Be2GaN2Cl (P-6m2)

This crystal was built from Be2ScN2Cl (P-6m2; itself a randomly generated crystal) by replacing Sc by Y, then replacing Y by Ga.

Method
We optimised the atoms and lattice with plane-wave PBE in VASP, keeping the symmetry. We then ran G0W0@PBE (ABINIT) and mBJ (VASP) on the result. For comparison we relaxed it with the machine-learned potential PET-OMAD-S+D3(BJ).

Computing times, on virtual CPUs of a shared server
Method | k-points | One run
PBE (VASP) | 9×9×3 | not given
mBJ (VASP) | 9×9×3 | not given
HSE06@PBE (GPAW) | 5×5×2 | 31 s on 2 CPUs
G0W0@PBE (ABINIT) | 4×4×1 | not given
PET-OMAD-S+D3(BJ) | n/a | under 1 s on 1 CPU
One run is the wall time to compute the 6-atom cell from scratch, at fixed geometry with those k-points, plus any analysis of its bands, orbitals and charges, which differs between methods.

A machine-learned potential finds that this structure, once disturbed, distorts and gains at least 374 meV per atom. The G0W0@PBE gap is rough, as its k-mesh is coarse.

Structure
The crystal is hexagonal (P-6m2). Its primitive cell in fractional coordinates:
a, b, c = 2.945, 2.945, 8.094 Å; α, β, γ = 90°, 90°, 120°
Be 0 0 0.2473
Be 0 0 0.7527
N 0.3333 0.6667 0.329
N 0.3333 0.6667 0.671
Cl 0 0 0
Ga 0.6667 0.3333 0.5

Properties
Band gap (eV): PBE gives 0.84, G0W0@PBE gives 2.53, mBJ gives 1.87
Formation energy (eV/atom): PBE gives −0.417, PET-OMAD-S+D3(BJ) gives −0.638
Volume per atom (Å³): PBE gives 10.13, PET-OMAD-S+D3(BJ) gives 9.64
Harmonic-mean electron mass (m_e): PBE gives 0.668, mBJ gives 0.791
Highest TO phonon at Γ (cm⁻¹): PBE gives 782, PET-OMAD-S+D3(BJ) gives 737

In PBE the gap is indirect; the valence edge is mainly Cl p; the conduction edge is mainly Ga s and N p.

Stability
At 0 K, PBE finds it unstable, with imaginary vibration at the zone centre (down to 214i cm⁻¹).